Relaxed structures from a DFT study of Si at the coincidence interface of Mo(110) with O-terminated α-quartz SiO2(0001)

They can include metastable forms and reference structures, such as a clean host or a free molecule. Learned potentials proposed many of the starting structures, and made any amorphous part.

A slab (Mo100O72Si31, net moment 3.5 μB), relaxed in r2SCAN with the first 35 atoms held:
203
Lattice="-5.4572 7.7176 0 -11.8239 -5.1451 0 0 0 35.64" pbc="T T F"
Si -12.531 -2.792 15.338
Si -7.523 -2.19 15.453
Si -14.877 1.474 15.468
Si -10.098 1.715 15.466
Si -5.642 1.717 15.479
Si -8.305 5.784 15.452
O -11.284 -2.181 16.149
O -13.486 1.748 16.289
O -7.02 1.66 16.337
O -9.639 5.588 16.342
O -8.462 -3.113 16.423
O -1.855 1.932 16.425
O -6.837 -1.115 16.478
O -10.925 0.724 16.47
O -9.459 2.805 16.505
O -16.039 1.476 16.639
O -4.506 1.902 16.625
O -7.241 6.363 16.605
Mo -7.851 2.904 17.947
Mo -13.236 3.101 17.922
Mo -7.103 0.399 17.982
Mo -1.542 0.508 18.017
Mo -12.432 0.595 17.952
Mo -11.426 -2.147 18.101
Mo -5.852 -2.061 18.081
Mo -5.995 5.548 18.121
Mo -8.857 -2.112 18.238
Mo -9.684 0.322 18.194
Mo -16.141 3.01 18.227
Mo -5.123 3.145 18.238
Mo -2.332 3.076 18.17
Mo -10.656 3.222 18.189
Mo -8.697 5.745 18.187
Mo -15.092 0.411 18.263
Mo -4.177 0.569 18.258
O -3.88 0.289 6.491
O -6.859 4.262 6.544
O -13.82 -0.551 6.609
O -9.391 -0.782 6.691
O -11.234 -4.004 6.814
O -12.013 2.925 6.921
O -3.33 3.764 7
O -8.002 1.274 7.316
O -9.922 -3.288 7.416
O -9.956 5.663 7.539
O -5.908 -2.201 7.773
Si -3.972 -0.497 7.882
Si -8.971 0.089 7.991
O -8.26 2.532 7.99
Si -6.903 3.517 7.964
Si -13.981 -1.16 8.093
Si -11.822 3.935 8.133
Si -10.669 -4.453 8.262
O -5.564 2.692 8.345
O -15.461 1.844 8.549
O -13.082 -2.359 8.65
O -2.561 -0.824 8.642
O -10.205 0.74 8.814
O -4.869 0.253 9.014
O -13.183 4.335 8.967
O -8.113 -0.749 9.074
O -10.795 3.301 9.224
O -7.204 4.451 9.263
O -14.234 -0.263 9.404
O -11.474 -4.101 9.623
Si -5.306 1.691 9.577
Si -7.911 5.781 9.809
Si -7.826 -2.08 9.921
Si -15.125 0.989 9.876
Si -10.449 1.89 9.912
Si -12.439 -2.868 10.034
O -9.356 5.407 10.409
O -6.64 1.543 10.455
O -4.191 2.334 10.564
O -4.632 5.591 10.606
O -6.486 -1.938 10.8
O -11.575 -1.734 10.807
O -11.696 1.451 10.846
O -14.293 1.869 10.944
O -9.183 2.038 10.905
O -9.026 -2.303 10.969
O -1.722 1.793 11.103
O -7.073 6.387 11.056
Si -5.056 -2.096 11.481
Si -7.753 1.779 11.565
Si -3.104 2.329 11.738
Si -5.654 6.102 11.741
Si -10.322 -1.904 11.811
Si -12.938 1.744 11.807
O -4.792 -0.74 12.314
O -16.898 2.285 12.415
O -2.978 3.819 12.37
O -7.728 0.449 12.498
O -7.441 3.042 12.53
O -10.475 4.39 12.547
O -12.763 3.137 12.631
O -10.125 -0.535 12.661
O -10.542 -3.06 12.906
O -13.061 0.55 12.896
O -3.478 1.389 12.996
O -5.82 5.047 12.954
Si -13.953 -0.615 13.542
Si -8.799 -0.183 13.512
Si -4.158 0.046 13.539
Si -11.521 3.65 13.52
Si -10.945 -4.451 13.56
Si -6.673 3.887 13.648
O -8.305 -1.534 14.226
O -13.036 -1.719 14.263
O -3.034 -0.809 14.323
O -10.912 2.357 14.258
O -15.162 2.643 14.402
O -5.639 2.99 14.503
O -12.146 -4.182 14.613
O -5.335 0.403 14.608
O -14.885 0.048 14.709
O -8.981 0.842 14.735
O -7.734 4.464 14.744
O -11.863 4.625 14.755
Mo -11.514 1.797 20.23
Mo -8.725 1.762 20.241
Mo -12.396 -3.365 20.34
Mo -9.654 -3.391 20.313
Mo -13.249 -0.809 20.317
Mo -10.596 -0.781 20.331
Mo -7.818 -0.83 20.335
Mo -5.132 -0.787 20.291
Mo -14.179 1.758 20.285
Mo -6.05 1.794 20.29
Mo -3.263 1.77 20.311
Mo -9.641 4.336 20.302
Mo -12.409 4.379 20.334
Mo -6.947 4.356 20.294
Mo -5.143 6.934 20.296
Mo -2.354 -0.795 20.372
Mo -4.182 4.35 20.35
Mo -8.759 -2.071 22.547
Mo -6.008 -2.097 22.536
Mo -15.111 0.492 22.547
Mo -12.379 0.489 22.548
Mo -9.669 0.498 22.517
Mo -6.934 0.484 22.536
Mo -10.557 3.048 22.514
Mo -5.109 3.047 22.547
Mo -13.287 3.061 22.538
Mo -7.842 3.056 22.537
Mo -8.755 5.634 22.54
Mo -11.467 -2.096 22.565
Mo -4.205 0.488 22.554
Mo -1.472 0.487 22.558
Mo -16.02 3.055 22.558
Mo -2.373 3.067 22.567
Mo -6.013 5.618 22.564
Mo -12.381 -3.368 24.799
Mo -9.655 -3.377 24.793
Mo -13.294 -0.802 24.779
Mo -10.568 -0.8 24.791
Mo -7.839 -0.796 24.757
Mo -5.108 -0.8 24.762
Mo -2.37 -0.791 24.771
Mo -14.208 1.771 24.783
Mo -11.47 1.772 24.766
Mo -8.746 1.774 24.756
Mo -6.009 1.773 24.772
Mo -3.291 1.778 24.778
Mo -12.387 4.34 24.753
Mo -9.657 4.34 24.757
Mo -6.924 4.346 24.752
Mo -4.197 4.347 24.8
Mo -5.101 6.924 24.779
Mo -11.488 -2.079 27.049
Mo -8.74 -2.097 27.019
Mo -6.026 -2.079 26.996
Mo -15.11 0.489 27.002
Mo -12.394 0.499 27.017
Mo -9.658 0.479 27.021
Mo -6.92 0.486 27.01
Mo -4.171 0.473 27.021
Mo -1.46 0.5 27.002
Mo -7.821 3.039 27.005
Mo -16.047 3.075 27.046
Mo -13.29 3.054 27.009
Mo -10.562 3.072 27.01
Mo -5.106 3.074 27.005
Mo -2.357 3.05 27.046
Mo -8.752 5.606 26.951
Mo -6.042 5.646 27.027
Mo -9.567 -3.331 29.106
Si -2.432 -0.884 29.097
Mo -10.541 -0.768 29.09
Mo -7.809 -0.755 29.136
Mo -5.127 -0.832 29.104
Mo -13.323 -0.681 29.123
Mo -3.355 1.704 29.076
Mo -14.181 1.764 29.139
Mo -11.438 1.839 29.136
Mo -8.738 1.783 29.138
Mo -5.978 1.775 29.131
Mo -6.913 4.313 29.118
Mo -12.392 4.36 29.131
Mo -9.605 4.397 29.122
Mo -4.21 4.37 29.136
Mo -5.13 6.824 29.082

A slab (Mo100O72Si31, net moment 3.5 μB), relaxed in r2SCAN with the first 35 atoms held:
203
Lattice="-5.4572 7.7176 0 -11.8239 -5.1451 0 0 0 35.64" pbc="T T F"
Si -12.531 -2.792 15.338
Si -7.523 -2.19 15.453
Si -14.877 1.474 15.468
Si -10.098 1.715 15.466
Si -5.642 1.717 15.479
Si -8.305 5.784 15.452
O -11.284 -2.181 16.149
O -13.486 1.748 16.289
O -7.02 1.66 16.337
O -9.639 5.588 16.342
O -8.462 -3.113 16.423
O -1.855 1.932 16.425
O -6.837 -1.115 16.478
O -10.925 0.724 16.47
O -9.459 2.805 16.505
O -16.039 1.476 16.639
O -4.506 1.902 16.625
O -7.241 6.363 16.605
Mo -7.851 2.904 17.947
Mo -13.236 3.101 17.922
Mo -7.103 0.399 17.982
Mo -1.542 0.508 18.017
Mo -12.432 0.595 17.952
Mo -11.426 -2.147 18.101
Mo -5.852 -2.061 18.081
Mo -5.995 5.548 18.121
Mo -8.857 -2.112 18.238
Mo -9.684 0.322 18.194
Mo -16.141 3.01 18.227
Mo -5.123 3.145 18.238
Mo -2.332 3.076 18.17
Mo -10.656 3.222 18.189
Mo -8.697 5.745 18.187
Mo -15.092 0.411 18.263
Mo -4.177 0.569 18.258
O -3.884 0.287 6.49
O -6.858 4.261 6.543
O -13.823 -0.554 6.608
O -9.39 -0.782 6.691
O -11.234 -4.004 6.814
O -12.017 2.923 6.922
O -3.332 3.762 7.002
O -8.002 1.274 7.316
O -9.922 -3.288 7.416
O -9.957 5.66 7.541
O -5.91 -2.203 7.771
Si -3.974 -0.498 7.882
Si -8.97 0.088 7.991
O -8.26 2.532 7.99
Si -6.903 3.516 7.964
Si -13.982 -1.161 8.093
Si -11.824 3.933 8.133
Si -10.669 -4.453 8.261
O -5.564 2.692 8.345
O -15.461 1.844 8.548
O -2.562 -0.824 8.641
O -13.083 -2.36 8.651
O -10.205 0.74 8.814
O -4.87 0.251 9.014
O -13.184 4.335 8.968
O -8.112 -0.749 9.074
O -10.796 3.301 9.224
O -7.203 4.451 9.262
O -14.233 -0.262 9.403
O -11.473 -4.101 9.623
Si -5.306 1.691 9.577
Si -7.91 5.781 9.808
Si -7.825 -2.08 9.921
Si -15.125 0.989 9.875
Si -10.449 1.889 9.911
Si -12.439 -2.868 10.035
O -9.355 5.406 10.409
O -6.639 1.544 10.456
O -4.19 2.333 10.562
O -4.631 5.59 10.606
O -6.485 -1.938 10.8
O -11.575 -1.733 10.807
O -11.696 1.45 10.847
O -14.292 1.87 10.943
O -9.183 2.038 10.904
O -9.025 -2.301 10.97
O -1.72 1.793 11.104
O -7.071 6.388 11.054
Si -5.055 -2.097 11.48
Si -7.753 1.778 11.565
Si -3.104 2.328 11.738
Si -5.653 6.101 11.74
Si -10.323 -1.904 11.811
Si -12.938 1.744 11.806
O -4.792 -0.741 12.314
O -16.898 2.283 12.415
O -2.978 3.819 12.37
O -7.729 0.447 12.496
O -7.443 3.04 12.532
O -10.474 4.388 12.547
O -12.764 3.136 12.63
O -10.127 -0.535 12.662
O -10.542 -3.061 12.904
O -13.062 0.55 12.896
O -3.479 1.389 12.996
O -5.821 5.045 12.952
Si -13.953 -0.615 13.541
Si -8.8 -0.183 13.512
Si -4.159 0.046 13.539
Si -11.521 3.65 13.52
Si -10.945 -4.451 13.56
Si -6.674 3.887 13.647
O -8.306 -1.534 14.228
O -13.037 -1.719 14.263
O -3.034 -0.808 14.324
O -10.914 2.357 14.259
O -15.162 2.643 14.403
O -5.639 2.991 14.503
O -12.146 -4.182 14.612
O -5.335 0.403 14.608
O -14.885 0.048 14.709
O -8.981 0.843 14.734
O -7.734 4.464 14.744
O -11.863 4.626 14.753
Mo -11.516 1.795 20.226
Mo -8.725 1.765 20.245
Mo -12.398 -3.367 20.342
Mo -9.656 -3.394 20.311
Mo -13.251 -0.811 20.317
Mo -10.597 -0.782 20.329
Mo -7.819 -0.832 20.331
Mo -5.13 -0.787 20.291
Mo -14.177 1.76 20.284
Mo -6.049 1.795 20.289
Mo -3.265 1.77 20.312
Mo -9.641 4.336 20.302
Mo -12.407 4.379 20.338
Mo -6.946 4.357 20.297
Mo -4.181 4.354 20.348
Mo -5.145 6.933 20.298
Mo -2.355 -0.795 20.368
Mo -8.763 -2.068 22.549
Mo -6.013 -2.095 22.531
Mo -15.111 0.492 22.549
Mo -9.673 0.497 22.514
Mo -6.932 0.482 22.532
Mo -13.289 3.06 22.537
Mo -10.557 3.056 22.52
Mo -7.841 3.055 22.535
Mo -8.754 5.636 22.543
Mo -11.473 -2.107 22.564
Mo -12.375 0.489 22.552
Mo -4.204 0.485 22.555
Mo -1.474 0.483 22.557
Mo -5.111 3.05 22.55
Mo -16.016 3.056 22.556
Mo -2.374 3.066 22.566
Mo -6.012 5.624 22.559
Mo -7.84 -0.802 24.746
Mo -8.751 1.773 24.731
Mo -9.662 4.347 24.75
Mo -12.376 -3.368 24.805
Mo -9.658 -3.381 24.788
Mo -13.293 -0.805 24.78
Mo -10.57 -0.804 24.793
Mo -5.112 -0.797 24.774
Mo -2.374 -0.797 24.792
Mo -14.208 1.771 24.783
Mo -11.48 1.768 24.755
Mo -6.017 1.776 24.753
Mo -3.288 1.771 24.786
Mo -12.387 4.339 24.759
Mo -4.197 4.343 24.792
Mo -6.931 4.35 24.76
Mo -5.109 6.917 24.789
Mo -8.739 -2.099 27.009
Mo -6.027 -2.083 26.997
Mo -15.114 0.48 26.999
Mo -12.395 0.494 27.013
Mo -9.657 0.48 26.975
Mo -6.947 0.505 27
Mo -4.2 0.498 27.01
Mo -1.472 0.485 27.045
Mo -13.297 3.049 27.003
Mo -10.552 3.055 27.007
Mo -7.837 3.059 26.961
Mo -5.11 3.063 27
Mo -8.752 5.64 27.017
Mo -6.025 5.616 27.023
Mo -11.476 -2.084 27.061
Mo -2.353 3.044 27.052
Mo -16.042 3.064 27.055
Mo -9.567 -3.347 29.104
Mo -7.771 -0.756 29.12
Mo -5.139 -0.836 29.136
Mo -2.441 -0.831 29.094
Mo -13.316 -0.696 29.103
Mo -10.462 -0.667 29.082
Mo -6.006 1.742 29.103
Mo -3.344 1.743 29.115
Mo -14.177 1.762 29.149
Mo -11.456 1.835 29.109
Mo -7.017 4.233 29.134
Mo -9.675 4.314 29.114
Mo -4.224 4.338 29.128
Mo -12.433 4.365 29.141
Mo -5.123 6.768 29.101
Si -8.73 1.787 29.178

A slab (Mo100O72Si31, net moment 3.5 μB), relaxed in r2SCAN with the first 35 atoms held:
203
Lattice="-5.4572 7.7176 0 -11.8239 -5.1451 0 0 0 35.64" pbc="T T F"
Si -12.531 -2.792 15.338
Si -7.523 -2.19 15.453
Si -14.877 1.474 15.468
Si -10.098 1.715 15.466
Si -5.642 1.717 15.479
Si -8.305 5.784 15.452
O -11.284 -2.181 16.149
O -13.486 1.748 16.289
O -7.02 1.66 16.337
O -9.639 5.588 16.342
O -8.462 -3.113 16.423
O -1.855 1.932 16.425
O -6.837 -1.115 16.478
O -10.925 0.724 16.47
O -9.459 2.805 16.505
O -16.039 1.476 16.639
O -4.506 1.902 16.625
O -7.241 6.363 16.605
Mo -7.851 2.904 17.947
Mo -13.236 3.101 17.922
Mo -7.103 0.399 17.982
Mo -1.542 0.508 18.017
Mo -12.432 0.595 17.952
Mo -11.426 -2.147 18.101
Mo -5.852 -2.061 18.081
Mo -5.995 5.548 18.121
Mo -8.857 -2.112 18.238
Mo -9.684 0.322 18.194
Mo -16.141 3.01 18.227
Mo -5.123 3.145 18.238
Mo -2.332 3.076 18.17
Mo -10.656 3.222 18.189
Mo -8.697 5.745 18.187
Mo -15.092 0.411 18.263
Mo -4.177 0.569 18.258
O -3.886 0.282 6.489
O -6.86 4.259 6.543
O -13.825 -0.552 6.608
O -9.393 -0.783 6.69
O -11.233 -4.004 6.813
O -12.023 2.918 6.926
O -3.334 3.763 7.005
O -8.004 1.274 7.315
O -9.921 -3.288 7.414
O -9.959 5.657 7.542
O -5.912 -2.206 7.769
Si -3.976 -0.501 7.882
Si -8.972 0.088 7.99
O -8.26 2.531 7.991
Si -6.903 3.515 7.964
Si -13.982 -1.16 8.093
Si -11.826 3.931 8.134
Si -10.668 -4.452 8.261
O -5.565 2.691 8.344
O -15.461 1.844 8.548
O -13.082 -2.359 8.65
O -2.564 -0.825 8.64
O -10.206 0.739 8.814
O -4.871 0.25 9.014
O -13.186 4.334 8.97
O -8.112 -0.749 9.073
O -10.797 3.3 9.224
O -7.202 4.45 9.262
O -14.232 -0.262 9.404
O -11.472 -4.099 9.622
Si -5.306 1.69 9.576
Si -7.91 5.78 9.808
Si -7.825 -2.079 9.921
Si -15.124 0.99 9.875
Si -10.45 1.889 9.911
Si -12.438 -2.867 10.034
O -9.354 5.405 10.41
O -6.638 1.544 10.457
O -4.189 2.333 10.561
O -4.631 5.591 10.606
O -6.484 -1.938 10.798
O -11.575 -1.732 10.807
O -11.695 1.451 10.848
O -14.292 1.871 10.943
O -9.183 2.038 10.903
O -9.025 -2.299 10.972
O -1.72 1.794 11.103
O -7.071 6.388 11.053
Si -5.056 -2.098 11.48
Si -7.753 1.778 11.565
Si -3.104 2.328 11.737
Si -5.653 6.101 11.74
Si -10.323 -1.903 11.811
Si -12.938 1.744 11.807
O -4.792 -0.742 12.315
O -16.898 2.283 12.415
O -2.979 3.818 12.37
O -7.73 0.447 12.496
O -7.443 3.039 12.532
O -10.475 4.388 12.546
O -12.765 3.136 12.631
O -10.128 -0.534 12.664
O -10.542 -3.061 12.904
O -13.063 0.55 12.896
O -3.478 1.388 12.995
O -5.822 5.045 12.952
Si -13.954 -0.615 13.541
Si -8.8 -0.183 13.512
Si -4.159 0.045 13.539
Si -11.521 3.65 13.52
Si -10.945 -4.451 13.559
Si -6.674 3.886 13.647
O -8.306 -1.534 14.227
O -13.037 -1.719 14.264
O -3.034 -0.808 14.324
O -10.914 2.356 14.259
O -15.162 2.643 14.403
O -5.639 2.991 14.503
O -12.146 -4.182 14.612
O -5.335 0.403 14.608
O -14.885 0.048 14.709
O -8.981 0.843 14.734
O -7.734 4.464 14.744
O -11.862 4.626 14.754
Mo -11.516 1.795 20.228
Mo -8.725 1.766 20.245
Mo -12.397 -3.367 20.341
Mo -9.658 -3.392 20.314
Mo -13.251 -0.811 20.318
Mo -10.594 -0.78 20.33
Mo -7.82 -0.831 20.33
Mo -5.132 -0.787 20.291
Mo -14.177 1.762 20.281
Mo -6.051 1.794 20.289
Mo -3.265 1.77 20.311
Mo -9.642 4.334 20.301
Mo -12.405 4.379 20.338
Mo -6.948 4.357 20.298
Mo -4.183 4.354 20.349
Mo -5.144 6.932 20.296
Mo -2.355 -0.796 20.371
Mo -8.761 -2.07 22.548
Mo -6.015 -2.1 22.528
Mo -15.114 0.493 22.549
Mo -12.374 0.498 22.544
Mo -9.67 0.498 22.517
Mo -6.932 0.482 22.536
Mo -5.113 3.049 22.547
Mo -13.289 3.058 22.535
Mo -10.551 3.058 22.524
Mo -7.843 3.057 22.535
Mo -8.757 5.64 22.544
Mo -11.472 -2.099 22.569
Mo -4.207 0.489 22.554
Mo -1.471 0.487 22.555
Mo -16.016 3.053 22.556
Mo -2.373 3.069 22.564
Mo -6.017 5.621 22.564
Mo -12.375 -3.373 24.794
Mo -9.655 -3.383 24.786
Mo -13.295 -0.798 24.77
Mo -10.568 -0.8 24.789
Mo -7.836 -0.8 24.757
Mo -5.108 -0.798 24.767
Mo -2.371 -0.794 24.788
Mo -14.205 1.771 24.783
Mo -11.478 1.767 24.763
Mo -8.749 1.776 24.756
Mo -6.024 1.781 24.755
Mo -3.288 1.779 24.763
Mo -12.382 4.347 24.755
Mo -9.661 4.347 24.759
Mo -4.198 4.348 24.779
Mo -6.925 4.352 24.772
Mo -5.112 6.93 24.798
Mo -4.21 0.476 26.944
Mo -11.476 -2.086 27.03
Mo -8.739 -2.098 27.014
Mo -6.011 -2.077 27.01
Mo -15.116 0.487 26.996
Mo -12.395 0.489 27.017
Mo -9.664 0.477 27.021
Mo -6.935 0.493 27.002
Mo -5.089 3.047 27.013
Mo -13.295 3.053 27.006
Mo -10.567 3.07 27.015
Mo -7.841 3.052 27.003
Mo -2.357 3.065 26.992
Mo -8.727 5.634 27.022
Mo -6.007 5.637 27.019
Mo -1.491 0.523 27.083
Mo -16.043 3.073 27.05
Mo -9.574 -3.342 29.105
Mo -10.522 -0.768 29.088
Mo -7.792 -0.771 29.122
Mo -5.102 -0.763 29.123
Mo -2.385 -0.844 29.086
Mo -13.332 -0.744 29.1
Mo -14.177 1.748 29.138
Si -3.363 1.734 29.073
Mo -11.5 1.8 29.13
Mo -8.753 1.78 29.144
Mo -6.036 1.798 29.113
Mo -9.639 4.323 29.14
Mo -6.956 4.307 29.139
Mo -4.228 4.324 29.106
Mo -12.386 4.383 29.139
Mo -5.092 6.83 29.11

A slab (Mo100O72Si31, net moment 3.5 μB), relaxed in r2SCAN with the first 35 atoms held:
203
Lattice="-5.4572 7.7176 0 -11.8239 -5.1451 0 0 0 35.64" pbc="T T F"
Si -12.531 -2.792 15.338
Si -7.523 -2.19 15.453
Si -14.877 1.474 15.468
Si -10.098 1.715 15.466
Si -5.642 1.717 15.479
Si -8.305 5.784 15.452
O -11.284 -2.181 16.149
O -13.486 1.748 16.289
O -7.02 1.66 16.337
O -9.639 5.588 16.342
O -8.462 -3.113 16.423
O -1.855 1.932 16.425
O -6.837 -1.115 16.478
O -10.925 0.724 16.47
O -9.459 2.805 16.505
O -16.039 1.476 16.639
O -4.506 1.902 16.625
O -7.241 6.363 16.605
Mo -7.851 2.904 17.947
Mo -13.236 3.101 17.922
Mo -7.103 0.399 17.982
Mo -1.542 0.508 18.017
Mo -12.432 0.595 17.952
Mo -11.426 -2.147 18.101
Mo -5.852 -2.061 18.081
Mo -5.995 5.548 18.121
Mo -8.857 -2.112 18.238
Mo -9.684 0.322 18.194
Mo -16.141 3.01 18.227
Mo -5.123 3.145 18.238
Mo -2.332 3.076 18.17
Mo -10.656 3.222 18.189
Mo -8.697 5.745 18.187
Mo -15.092 0.411 18.263
Mo -4.177 0.569 18.258
O -3.879 0.29 6.491
O -6.859 4.263 6.545
O -13.82 -0.551 6.609
O -9.39 -0.782 6.691
O -11.234 -4.003 6.815
O -12.012 2.928 6.919
O -3.329 3.764 7
O -8.001 1.274 7.317
O -9.922 -3.288 7.417
O -9.956 5.664 7.538
O -5.908 -2.199 7.775
Si -3.971 -0.496 7.882
Si -8.97 0.089 7.991
O -8.26 2.532 7.99
Si -6.904 3.517 7.965
Si -13.981 -1.16 8.093
Si -11.821 3.936 8.132
Si -10.669 -4.453 8.262
O -5.564 2.694 8.346
O -15.461 1.844 8.549
O -2.561 -0.823 8.642
O -13.083 -2.359 8.65
O -10.205 0.74 8.814
O -4.869 0.254 9.014
O -13.182 4.335 8.968
O -8.113 -0.749 9.075
O -10.794 3.301 9.223
O -7.205 4.451 9.263
O -14.234 -0.263 9.404
O -11.474 -4.101 9.624
Si -5.307 1.692 9.577
Si -7.912 5.781 9.81
Si -7.826 -2.081 9.922
Si -15.126 0.989 9.876
Si -10.449 1.89 9.911
Si -12.44 -2.868 10.035
O -9.357 5.407 10.408
O -6.641 1.543 10.454
O -4.193 2.335 10.565
O -4.633 5.591 10.606
O -6.487 -1.938 10.802
O -11.576 -1.734 10.808
O -11.697 1.451 10.845
O -14.293 1.869 10.945
O -9.184 2.038 10.905
O -9.027 -2.304 10.969
O -1.723 1.793 11.102
O -7.074 6.387 11.057
Si -5.056 -2.096 11.481
Si -7.753 1.779 11.565
Si -3.105 2.329 11.739
Si -5.654 6.102 11.742
Si -10.323 -1.904 11.811
Si -12.938 1.744 11.807
O -4.792 -0.74 12.314
O -16.899 2.285 12.415
O -2.978 3.82 12.37
O -7.728 0.449 12.498
O -7.441 3.042 12.53
O -10.474 4.39 12.547
O -12.763 3.137 12.631
O -10.125 -0.535 12.66
O -10.542 -3.06 12.906
O -13.06 0.55 12.896
O -3.478 1.39 12.997
O -5.82 5.046 12.954
Si -13.953 -0.614 13.542
Si -8.799 -0.183 13.512
Si -4.158 0.046 13.539
Si -11.521 3.65 13.52
Si -10.945 -4.451 13.56
Si -6.673 3.887 13.648
O -8.305 -1.534 14.226
O -13.036 -1.719 14.263
O -3.034 -0.808 14.324
O -10.912 2.357 14.258
O -15.162 2.643 14.402
O -5.639 2.991 14.503
O -12.146 -4.183 14.613
O -5.335 0.403 14.608
O -14.884 0.048 14.709
O -8.981 0.842 14.735
O -7.734 4.464 14.744
O -11.862 4.625 14.754
Mo -11.516 1.796 20.226
Mo -8.726 1.766 20.247
Mo -12.398 -3.368 20.34
Mo -9.655 -3.388 20.312
Mo -13.25 -0.812 20.319
Mo -10.595 -0.779 20.33
Mo -7.818 -0.83 20.334
Mo -5.131 -0.786 20.293
Mo -14.177 1.76 20.283
Mo -6.051 1.793 20.286
Mo -3.265 1.77 20.312
Mo -9.644 4.334 20.301
Mo -12.405 4.379 20.336
Mo -6.946 4.356 20.298
Mo -4.183 4.351 20.349
Mo -5.144 6.934 20.295
Mo -2.356 -0.798 20.372
Mo -8.759 -2.064 22.542
Mo -6.01 -2.095 22.537
Mo -15.112 0.494 22.541
Mo -12.375 0.494 22.548
Mo -9.673 0.498 22.514
Mo -6.932 0.484 22.537
Mo -7.846 3.049 22.53
Mo -13.288 3.062 22.536
Mo -10.553 3.057 22.528
Mo -8.754 5.635 22.543
Mo -11.469 -2.1 22.569
Mo -4.206 0.488 22.558
Mo -1.475 0.488 22.553
Mo -5.11 3.048 22.554
Mo -16.018 3.053 22.555
Mo -2.372 3.067 22.559
Mo -6.017 5.619 22.564
Mo -12.384 -3.368 24.785
Mo -9.647 -3.374 24.779
Mo -13.305 -0.799 24.78
Mo -10.563 -0.801 24.788
Mo -7.844 -0.794 24.757
Mo -5.105 -0.798 24.774
Mo -2.377 -0.79 24.793
Mo -14.204 1.771 24.772
Mo -11.479 1.769 24.76
Mo -8.743 1.779 24.764
Mo -6.021 1.779 24.763
Mo -3.279 1.767 24.795
Mo -12.394 4.347 24.759
Mo -9.656 4.341 24.765
Mo -4.189 4.335 24.776
Mo -6.933 4.352 24.759
Mo -5.105 6.928 24.762
Mo -6.02 5.609 26.949
Mo -11.493 -2.077 27.021
Mo -8.75 -2.096 27.024
Mo -6.028 -2.084 27.008
Mo -15.146 0.497 27.007
Mo -12.393 0.496 27.013
Mo -9.67 0.491 27.02
Mo -6.921 0.486 27.014
Mo -4.204 0.495 27.017
Mo -13.294 3.047 27.006
Mo -2.351 3.039 27.034
Mo -16.036 3.083 26.992
Mo -10.574 3.077 27.016
Mo -7.826 3.058 27.02
Mo -5.102 3.059 26.99
Mo -8.745 5.65 27.029
Mo -1.424 0.48 27.086
Mo -9.629 -3.331 29.082
Mo -7.825 -0.776 29.127
Mo -5.163 -0.838 29.147
Mo -2.418 -0.829 29.081
Mo -13.297 -0.73 29.102
Mo -10.558 -0.745 29.095
Mo -14.221 1.736 29.102
Mo -3.381 1.747 29.109
Mo -11.47 1.807 29.139
Mo -8.731 1.812 29.134
Mo -5.989 1.766 29.143
Mo -12.421 4.339 29.138
Mo -9.67 4.342 29.131
Mo -4.164 4.325 29.11
Mo -6.862 4.361 29.12
Si -5.119 6.83 29.075
